Relaxed surfaces of Al2Pd7PtIn2 (Pm)

Miller indices refer to the conventional cell with roughly a = 5.5 Å, b = 4.2 Å, c = 8.0 Å, beta = 90.1°. A slab's termination, or an adsorbate's site, needn't be the most stable one. Unless it was free, the lattice is the bulk crystal's, which may come from another functional.

A (210) slab (8 Al, 8 In, 28 Pd and 4 Pt atoms), relaxed in RPBE with the first 24 atoms held:
48
Lattice="8.2526 0 0 0.0436 10.1433 0 0 0 22.0663" pbc="T T F"
Pd 6.488 2.384 9.518
Pd 5.919 7.454 9.519
Al 7.404 4.864 9.601
Al 5.049 9.947 9.583
Pd 4.841 4.745 9.777
Pt 7.583 9.798 9.805
Pd 3.715 1.979 10.119
Pd 1.828 4.514 10.121
Pd 0.432 7.051 10.12
Pd 2.367 9.586 10.121
In 0.878 1.927 10.198
In 3.271 6.997 10.2
Pd 5.875 0.805 11.867
Al 5.006 3.297 11.932
Pd 6.488 5.877 11.866
Al 7.404 8.357 11.949
Pd 4.841 8.239 12.125
Pt 7.54 3.148 12.153
In 3.228 0.347 12.548
Pd 0.388 0.401 12.468
Pd 2.324 2.936 12.469
In 0.878 5.42 12.546
Pd 3.715 5.473 12.467
Pd 1.828 8.008 12.469
Pd 5.905 3.958 7.276
Pd 6.566 9.013 7.298
Al 5.001 6.338 7.447
Pd 4.885 1.18 7.491
Al 7.509 1.228 7.52
Pt 7.566 6.219 7.523
In 0.999 8.475 7.627
In 3.205 3.413 7.654
Pd 2.368 6.023 7.745
Pd 1.847 0.952 7.769
Pd 0.414 3.545 7.76
Pd 3.783 8.599 7.783
Al 7.321 1.782 14.246
Pd 5.874 4.35 14.21
Al 5.043 6.855 14.248
Pd 6.484 9.424 14.205
Pt 7.565 6.779 14.334
Pd 4.772 1.681 14.365
Pd 0.425 3.945 14.736
Pd 3.673 8.976 14.731
Pd 1.679 1.353 14.79
Pd 2.38 6.424 14.798
In 3.224 3.843 15.03
In 0.872 8.904 15.051

A (210) slab (8 Al, 8 In, 28 Pd and 4 Pt atoms), relaxed in RPBE with the first 24 atoms held:
48
Lattice="8.2526 0 0 0.0436 10.1433 0 0 0 22.0663" pbc="T T F"
Pd 5.905 3.958 6.026
Pd 6.566 9.013 6.048
Pd 4.885 1.18 6.241
Al 5.001 6.338 6.197
Al 7.509 1.228 6.27
Pt 7.566 6.219 6.273
In 3.205 3.413 6.404
In 0.999 8.475 6.377
Pd 1.847 0.952 6.519
Pd 0.414 3.545 6.51
Pd 2.368 6.023 6.495
Pd 3.783 8.599 6.533
Pd 6.488 2.384 8.268
Pd 5.919 7.454 8.269
Al 5.049 9.947 8.333
Al 7.404 4.864 8.351
Pd 4.841 4.745 8.527
Pt 7.583 9.798 8.555
In 0.878 1.927 8.948
Pd 3.715 1.979 8.869
Pd 1.828 4.514 8.871
Pd 0.432 7.051 8.87
Pd 2.367 9.586 8.871
In 3.271 6.997 8.95
Pd 5.904 0.861 10.588
Pd 6.445 5.917 10.562
Al 4.952 3.3 10.759
Pt 7.523 3.264 10.769
Pd 4.863 8.342 10.769
Al 7.468 8.328 10.788
Pd 0.382 0.416 11.205
In 0.908 5.494 11.221
Pd 3.724 5.518 11.245
In 3.211 0.419 11.252
Pd 2.308 2.987 11.261
Pd 1.88 8.056 11.261
Al 7.312 1.882 12.898
Pd 5.893 4.406 12.942
Al 5.069 6.954 12.933
Pd 6.481 9.479 12.937
Pt 7.587 6.818 13.045
Pd 4.764 1.735 13.08
Pd 0.442 4.008 13.406
Pd 3.669 9.033 13.43
Pd 1.654 1.394 13.528
Pd 2.38 6.466 13.555
In 3.236 3.893 13.798
In 0.868 8.948 13.817

A (210) slab (8 Al, 8 In, 28 Pd and 4 Pt atoms), relaxed in RPBE with the first 24 atoms held:
48
Lattice="8.2526 0 0 0.0436 10.1433 0 0 0 22.0663" pbc="T T F"
In 3.224 3.843 5.787
In 0.872 8.904 5.765
Pd 1.679 1.353 6.026
Pd 2.38 6.424 6.018
Pd 0.425 3.945 6.08
Pd 3.673 8.976 6.086
Pd 4.772 1.681 6.451
Pt 7.565 6.779 6.482
Al 7.321 1.782 6.571
Pd 5.874 4.35 6.607
Al 5.043 6.855 6.568
Pd 6.484 9.424 6.612
In 3.228 0.347 8.268
Pd 0.388 0.401 8.348
Pd 2.324 2.936 8.347
In 0.878 5.42 8.271
Pd 3.715 5.473 8.349
Pd 1.828 8.008 8.348
Pt 7.54 3.148 8.663
Pd 4.841 8.239 8.691
Pd 5.875 0.805 8.949
Al 5.006 3.297 8.885
Al 7.404 8.357 8.867
Pd 6.488 5.877 8.95
In 0.898 1.935 10.631
In 3.254 6.992 10.643
Pd 3.689 1.996 10.694
Pd 1.852 4.513 10.696
Pd 0.467 7.086 10.684
Pd 2.347 9.575 10.693
Pd 4.792 4.73 11.046
Pt 7.632 9.795 11.016
Al 7.433 4.822 11.115
Al 5.025 9.907 11.15
Pd 6.461 2.399 11.212
Pd 5.937 7.466 11.2
Pd 0.404 3.533 13.024
Pd 3.788 8.586 13.009
Pd 1.816 0.929 13.054
Pd 2.391 5.999 13.087
Al 7.472 1.233 13.248
In 3.193 3.38 13.187
Pt 7.564 6.182 13.206
In 1.005 8.443 13.214
Pd 4.88 1.144 13.252
Al 5.027 6.338 13.315
Pd 5.901 3.926 13.499
Pd 6.564 8.979 13.471

A (210) slab with O added as an adsorbate (8 Al, 8 In, 1 O, 28 Pd and 4 Pt atoms), relaxed in RPBE with the first 24 atoms held:
49
Lattice="8.2526 0 0 0.0436 10.1433 0 0 0 22.0663" pbc="T T F"
In 3.224 3.843 5.787
In 0.872 8.904 5.765
Pd 1.679 1.353 6.026
Pd 2.38 6.424 6.018
Pd 0.425 3.945 6.08
Pd 3.673 8.976 6.086
Pd 4.772 1.681 6.451
Pt 7.565 6.779 6.482
Al 7.321 1.782 6.571
Pd 5.874 4.35 6.607
Al 5.043 6.855 6.568
Pd 6.484 9.424 6.612
In 3.228 0.347 8.268
Pd 0.388 0.401 8.348
Pd 2.324 2.936 8.347
In 0.878 5.42 8.271
Pd 3.715 5.473 8.349
Pd 1.828 8.008 8.348
Pt 7.54 3.148 8.663
Pd 4.841 8.239 8.691
Pd 5.875 0.805 8.949
Al 5.006 3.297 8.885
Al 7.404 8.357 8.867
Pd 6.488 5.877 8.95
In 0.88 1.943 10.627
In 3.263 6.993 10.64
Pd 3.692 1.976 10.705
Pd 1.877 4.514 10.671
Pd 0.471 7.081 10.665
Pd 2.341 9.57 10.669
Pd 4.803 4.723 11.028
Al 7.428 4.803 11.098
Pt 7.64 9.802 11.062
Pd 5.95 7.474 11.184
Al 5.061 9.928 11.205
Pd 6.469 2.363 11.28
Pd 1.852 0.95 12.998
Pd 0.44 3.607 13.016
Pd 3.692 8.59 12.985
Pd 2.374 6.006 13.077
In 3.217 3.399 13.153
Pt 7.584 6.183 13.179
In 0.927 8.475 13.161
Pd 4.794 1.134 13.314
Al 5.046 6.413 13.325
Al 7.599 1.367 13.415
Pd 5.893 3.992 13.501
Pd 6.427 8.797 13.555
O 6.53 0.592 14.564

A (210) slab with O added as an adsorbate (8 Al, 8 In, 1 O, 28 Pd and 4 Pt atoms), relaxed in RPBE with the first 24 atoms held:
49
Lattice="8.2526 0 0 0.0436 10.1433 0 0 0 22.0663" pbc="T T F"
In 3.224 3.843 5.787
In 0.872 8.904 5.765
Pd 1.679 1.353 6.026
Pd 2.38 6.424 6.018
Pd 0.425 3.945 6.08
Pd 3.673 8.976 6.086
Pd 4.772 1.681 6.451
Pt 7.565 6.779 6.482
Al 7.321 1.782 6.571
Pd 5.874 4.35 6.607
Al 5.043 6.855 6.568
Pd 6.484 9.424 6.612
In 3.228 0.347 8.268
Pd 0.388 0.401 8.348
Pd 2.324 2.936 8.347
In 0.878 5.42 8.271
Pd 3.715 5.473 8.349
Pd 1.828 8.008 8.348
Pt 7.54 3.148 8.663
Pd 4.841 8.239 8.691
Pd 5.875 0.805 8.949
Al 5.006 3.297 8.885
Al 7.404 8.357 8.867
Pd 6.488 5.877 8.95
In 0.886 1.93 10.644
In 3.254 6.997 10.635
Pd 3.7 1.996 10.689
Pd 1.87 4.52 10.679
Pd 0.47 7.106 10.694
Pd 2.31 9.578 10.675
Pd 4.813 4.739 11.027
Pt 7.609 9.785 11.013
Al 7.439 4.824 11.12
Pd 5.932 7.461 11.179
Al 5.038 9.926 11.204
Pd 6.492 2.37 11.261
Pd 2.054 1.038 12.979
Pd 0.458 3.566 13.01
Pd 3.681 8.605 12.984
Pd 2.306 6.062 13.074
In 3.269 3.501 13.16
Pt 7.598 6.217 13.201
Pd 4.913 1.212 13.281
Al 5.047 6.414 13.319
In 0.926 8.583 13.267
Al 7.505 1.335 13.438
Pd 5.967 3.978 13.499
Pd 6.362 8.872 13.481
O 8.068 10.129 14.443

A (210) slab with O added as an adsorbate (8 Al, 8 In, 1 O, 28 Pd and 4 Pt atoms), relaxed in RPBE with the first 24 atoms held:
49
Lattice="8.2526 0 0 0.0436 10.1433 0 0 0 22.0663" pbc="T T F"
In 3.224 3.843 5.787
In 0.872 8.904 5.765
Pd 1.679 1.353 6.026
Pd 2.38 6.424 6.018
Pd 0.425 3.945 6.08
Pd 3.673 8.976 6.086
Pd 4.772 1.681 6.451
Pt 7.565 6.779 6.482
Al 7.321 1.782 6.571
Pd 5.874 4.35 6.607
Al 5.043 6.855 6.568
Pd 6.484 9.424 6.612
In 3.228 0.347 8.268
Pd 0.388 0.401 8.348
Pd 2.324 2.936 8.347
In 0.878 5.42 8.271
Pd 3.715 5.473 8.349
Pd 1.828 8.008 8.348
Pt 7.54 3.148 8.663
Pd 4.841 8.239 8.691
Pd 5.875 0.805 8.949
Al 5.006 3.297 8.885
Al 7.404 8.357 8.867
Pd 6.488 5.877 8.95
In 3.256 7.001 10.636
In 0.892 1.925 10.653
Pd 3.693 1.994 10.699
Pd 1.879 4.519 10.673
Pd 0.47 7.104 10.69
Pd 2.309 9.579 10.683
Pd 4.818 4.743 11.025
Pt 7.604 9.785 11.009
Al 7.444 4.83 11.122
Pd 5.94 7.46 11.179
Al 5.029 9.925 11.199
Pd 6.494 2.375 11.255
Pd 2.076 1.054 13.012
Pd 0.466 3.577 12.991
Pd 3.694 8.596 12.99
Pd 2.314 6.059 13.074
In 3.283 3.5 13.153
Pt 7.587 6.219 13.213
In 0.927 8.565 13.245
Pd 4.928 1.198 13.285
Al 5.04 6.399 13.317
Al 7.464 1.331 13.436
Pd 5.978 3.967 13.501
Pd 6.389 8.874 13.472
O 0.151 0.184 14.376

A (210) slab with CO added as an adsorbate (8 Al, 1 C, 8 In, 1 O, 28 Pd and 4 Pt atoms), relaxed in RPBE with the first 24 atoms held:
50
Lattice="8.2526 0 0 0.0436 10.1433 0 0 0 22.0663" pbc="T T F"
In 3.224 3.843 5.787
In 0.872 8.904 5.765
Pd 1.679 1.353 6.026
Pd 2.38 6.424 6.018
Pd 0.425 3.945 6.08
Pd 3.673 8.976 6.086
Pd 4.772 1.681 6.451
Pt 7.565 6.779 6.482
Al 7.321 1.782 6.571
Pd 5.874 4.35 6.607
Al 5.043 6.855 6.568
Pd 6.484 9.424 6.612
In 3.228 0.347 8.268
Pd 0.388 0.401 8.348
Pd 2.324 2.936 8.347
In 0.878 5.42 8.271
Pd 3.715 5.473 8.349
Pd 1.828 8.008 8.348
Pt 7.54 3.148 8.663
Pd 4.841 8.239 8.691
Pd 5.875 0.805 8.949
Al 5.006 3.297 8.885
Al 7.404 8.357 8.867
Pd 6.488 5.877 8.95
In 0.898 1.937 10.621
In 3.261 7.009 10.63
Pd 3.69 2.017 10.692
Pd 1.843 4.523 10.693
Pd 0.458 7.066 10.735
Pd 2.369 9.595 10.692
Pd 4.788 4.737 11.024
Pt 7.631 9.791 10.99
Al 7.413 4.847 11.137
Pd 6.466 2.411 11.206
Pd 5.978 7.426 11.235
Al 5.042 9.926 11.158
Pd 1.844 0.992 13.049
Pd 0.395 3.551 12.999
Pd 3.799 8.64 13.011
Pd 2.377 6.052 13.073
Pd 4.875 1.199 13.249
Al 7.48 1.271 13.242
In 3.191 3.43 13.173
In 1.02 8.541 13.154
Al 4.931 6.35 13.27
Pt 7.548 6.31 13.388
Pd 5.886 3.963 13.474
Pd 6.56 9.066 13.457
C 7.875 5.766 15.166
O 8.052 5.473 16.275

A (210) slab with CO added as an adsorbate (8 Al, 1 C, 8 In, 1 O, 28 Pd and 4 Pt atoms), relaxed in RPBE with the first 24 atoms held:
50
Lattice="8.2526 0 0 0.0436 10.1433 0 0 0 22.0663" pbc="T T F"
In 3.224 3.843 5.787
In 0.872 8.904 5.765
Pd 1.679 1.353 6.026
Pd 2.38 6.424 6.018
Pd 0.425 3.945 6.08
Pd 3.673 8.976 6.086
Pd 4.772 1.681 6.451
Pt 7.565 6.779 6.482
Al 7.321 1.782 6.571
Pd 5.874 4.35 6.607
Al 5.043 6.855 6.568
Pd 6.484 9.424 6.612
In 3.228 0.347 8.268
Pd 0.388 0.401 8.348
Pd 2.324 2.936 8.347
In 0.878 5.42 8.271
Pd 3.715 5.473 8.349
Pd 1.828 8.008 8.348
Pt 7.54 3.148 8.663
Pd 4.841 8.239 8.691
Pd 5.875 0.805 8.949
Al 5.006 3.297 8.885
Al 7.404 8.357 8.867
Pd 6.488 5.877 8.95
In 0.903 1.926 10.618
In 3.259 6.995 10.631
Pd 3.697 2.009 10.693
Pd 1.835 4.501 10.712
Pd 0.469 7.076 10.71
Pd 2.363 9.581 10.692
Pt 7.635 9.798 11.007
Pd 4.804 4.74 11.067
Al 7.449 4.822 11.099
Pd 6.473 2.413 11.214
Pd 5.961 7.465 11.19
Al 5.037 9.925 11.151
Pd 1.815 0.971 13.043
Pd 3.794 8.649 13.014
Pd 0.429 3.578 13.125
Pd 2.437 6.034 13.077
Al 7.488 1.228 13.237
In 3.227 3.391 13.165
In 1.019 8.475 13.209
Pd 4.91 1.163 13.258
Pt 7.56 6.215 13.269
Al 4.985 6.393 13.267
Pd 6.567 8.979 13.461
Pd 5.95 3.947 13.556
C 7.693 4.783 14.7
O 7.846 4.646 15.867

A (001) slab (2 Al, 2 In, 7 Pd and 1 Pt atoms), relaxed in RPBE with the first 6 atoms held:
12
Lattice="4.2092 0 0 0 5.6584 0 0 0 22.0748" pbc="T T F"
Pd 0 3.441 9.663
Al 0 0.377 9.847
Pd 2.105 1.707 10.727
Pd 2.105 4.53 11.318
Al 0 3.209 12.224
Pt 0 0.625 12.383
Pd 0 1.007 7.425
In 2.105 2.595 7.963
Pd 2.105 5.255 8.588
Pd 2.105 2.397 13.466
In 2.105 5.394 14.09
Pd 0 3.807 14.644

A (001) slab (2 Al, 2 In, 7 Pd and 1 Pt atoms), relaxed in RPBE with the first 7 atoms held:
12
Lattice="4.2092 0 0 0 5.6584 0 0 0 22.0748" pbc="T T F"
Pd 0 1.007 6.175
In 2.105 2.595 6.713
Pd 2.105 5.255 7.338
Pd 0 3.441 8.413
Al 0 0.377 8.597
Pd 2.105 1.707 9.477
Pd 2.105 4.53 10.068
Al 0 3.144 10.904
Pt 0 0.591 11.16
Pd 2.105 2.392 12.207
In 2.105 5.406 12.854
Pd 0 3.816 13.32

A (001) slab with O added as an adsorbate (4 Al, 4 In, 1 O, 14 Pd and 2 Pt atoms), relaxed in RPBE with the first 14 atoms held:
25
Lattice="4.2092 5.6584 0 -4.2092 5.6584 0 0 0 22.0748" pbc="T T F"
Pd 0 1.007 6.175
Pd 0 6.665 6.175
In -2.105 8.254 6.713
In 2.105 8.254 6.713
Pd -2.105 5.255 7.338
Pd 2.105 5.255 7.338
Pd 0 3.441 8.413
Pd 0 9.1 8.413
Al 0 0.377 8.597
Al 0 6.035 8.597
Pd -2.105 7.366 9.477
Pd 2.105 7.366 9.477
Pd -2.105 4.53 10.068
Pd 2.105 4.53 10.068
Al 0.038 3.152 10.902
Al -0.038 8.81 10.902
Pt 0.014 0.591 11.155
Pt -0.013 6.249 11.155
Pd -2.104 7.958 12.244
Pd 2.105 8.152 12.172
In -2.104 5.31 12.832
In 2.105 5.582 12.82
Pd 0.02 3.769 13.337
Pd -0.019 9.428 13.336
O 2.106 3.809 14.039

A (001) slab with O added as an adsorbate (4 Al, 4 In, 1 O, 14 Pd and 2 Pt atoms), relaxed in RPBE with the first 14 atoms held:
25
Lattice="4.2092 5.6584 0 -4.2092 5.6584 0 0 0 22.0748" pbc="T T F"
Pd 0 3.807 6.181
Pd 0 9.466 6.181
In -2.105 5.394 6.734
In 2.105 5.394 6.734
Pd -2.105 8.056 7.359
Pd 2.105 8.056 7.359
Pt 0 0.625 8.442
Pt 0 6.283 8.442
Al 0 3.209 8.601
Al 0 8.867 8.601
Pd -2.105 4.53 9.507
Pd 2.105 4.53 9.507
Pd -2.105 7.366 10.098
Pd 2.105 7.366 10.098
Al 0.041 0.309 10.909
Al -0.041 5.967 10.909
Pd -0.01 3.399 11.201
Pd 0.01 9.057 11.2
Pd 2.105 5.35 12.194
Pd -2.105 5.151 12.253
In 2.104 8.162 12.861
In -2.104 8.438 12.863
Pd 0.026 0.961 13.349
Pd -0.027 6.618 13.35
O -2.105 6.674 14.08

A (001) slab with CO added as an adsorbate (4 Al, 1 C, 4 In, 1 O, 14 Pd and 2 Pt atoms), relaxed in RPBE with the first 14 atoms held:
26
Lattice="4.2092 5.6584 0 -4.2092 5.6584 0 0 0 22.0748" pbc="T T F"
Pd 0 1.007 6.175
Pd 0 6.665 6.175
In -2.105 8.254 6.713
In 2.105 8.254 6.713
Pd -2.105 5.255 7.338
Pd 2.105 5.255 7.338
Pd 0 3.441 8.413
Pd 0 9.1 8.413
Al 0 0.377 8.597
Al 0 6.035 8.597
Pd -2.105 7.366 9.477
Pd 2.105 7.366 9.477
Pd -2.105 4.53 10.068
Pd 2.105 4.53 10.068
Al 0.02 3.134 10.891
Al -0.028 8.79 10.865
Pt -0.02 6.239 11.133
Pt 0.021 0.579 11.183
Pd 2.075 8.165 12.189
Pd -2.083 7.935 12.339
In -2.107 5.282 12.825
In 2.072 5.579 12.811
Pd 0.079 3.852 13.292
Pd -0.144 9.516 13.354
C -1.471 8.251 14.275
O -1.647 7.928 15.391

A (001) slab with CO added as an adsorbate (4 Al, 1 C, 4 In, 1 O, 14 Pd and 2 Pt atoms), relaxed in RPBE with the first 14 atoms held:
26
Lattice="4.2092 5.6584 0 -4.2092 5.6584 0 0 0 22.0748" pbc="T T F"
Pd 0 1.007 6.175
Pd 0 6.665 6.175
In -2.105 8.254 6.713
In 2.105 8.254 6.713
Pd -2.105 5.255 7.338
Pd 2.105 5.255 7.338
Pd 0 3.441 8.413
Pd 0 9.1 8.413
Al 0 0.377 8.597
Al 0 6.035 8.597
Pd -2.105 7.366 9.477
Pd 2.105 7.366 9.477
Pd -2.105 4.53 10.068
Pd 2.105 4.53 10.068
Al 0.035 3.146 10.895
Al -0.035 8.804 10.895
Pt 0.03 0.571 11.153
Pt -0.03 6.229 11.153
Pd 2.105 8.23 12.192
Pd -2.105 7.84 12.273
In 2.105 5.672 12.795
In -2.105 5.226 12.894
Pd 0.24 3.836 13.36
Pd -0.24 9.495 13.36
C 2.105 2.901 14.194
O -2.105 8.247 15.339

A (001) slab with CO added as an adsorbate (4 Al, 1 C, 4 In, 1 O, 14 Pd and 2 Pt atoms), relaxed in RPBE with the first 14 atoms held:
26
Lattice="4.2092 5.6584 0 -4.2092 5.6584 0 0 0 22.0748" pbc="T T F"
Pd 0 3.807 6.181
Pd 0 9.466 6.181
In -2.105 5.394 6.734
In 2.105 5.394 6.734
Pd -2.105 8.056 7.359
Pd 2.105 8.056 7.359
Pt 0 0.625 8.442
Pt 0 6.283 8.442
Al 0 3.209 8.601
Al 0 8.867 8.601
Pd -2.105 4.53 9.507
Pd 2.105 4.53 9.507
Pd -2.105 7.366 10.098
Pd 2.105 7.366 10.098
Al 0.026 0.298 10.898
Al -0.029 5.951 10.881
Pd -0.019 3.386 11.182
Pd 0.022 9.056 11.23
Pd 2.077 5.34 12.206
Pd -2.072 5.121 12.357
In -2.127 8.413 12.843
In 2.097 8.124 12.852
Pd 0.078 1.03 13.293
Pd -0.132 6.683 13.381
C -1.465 5.42 14.306
O -1.649 5.093 15.419

A (001) slab with CO added as an adsorbate (4 Al, 1 C, 4 In, 1 O, 14 Pd and 2 Pt atoms), relaxed in RPBE with the first 14 atoms held:
26
Lattice="4.2092 5.6584 0 -4.2092 5.6584 0 0 0 22.0748" pbc="T T F"
Pd 0 1.007 6.175
Pd 0 6.665 6.175
In -2.105 8.254 6.713
In 2.105 8.254 6.713
Pd -2.105 5.255 7.338
Pd 2.105 5.255 7.338
Pd 0 3.441 8.413
Pd 0 9.1 8.413
Al 0 0.377 8.597
Al 0 6.035 8.597
Pd -2.105 7.366 9.477
Pd 2.105 7.366 9.477
Pd -2.105 4.53 10.068
Pd 2.105 4.53 10.068
Al 0 3.196 10.886
Al 0 8.749 10.908
Pt 0 0.656 11.135
Pt 0 6.187 11.221
Pd -2.151 8.108 12.214
Pd 2.15 8.108 12.213
In -2.196 5.449 12.823
In 2.195 5.449 12.823
Pd -0.001 9.41 13.336
Pd 0 4.012 13.448
C -0.007 3.4 15.283
O -0.014 2.982 16.36
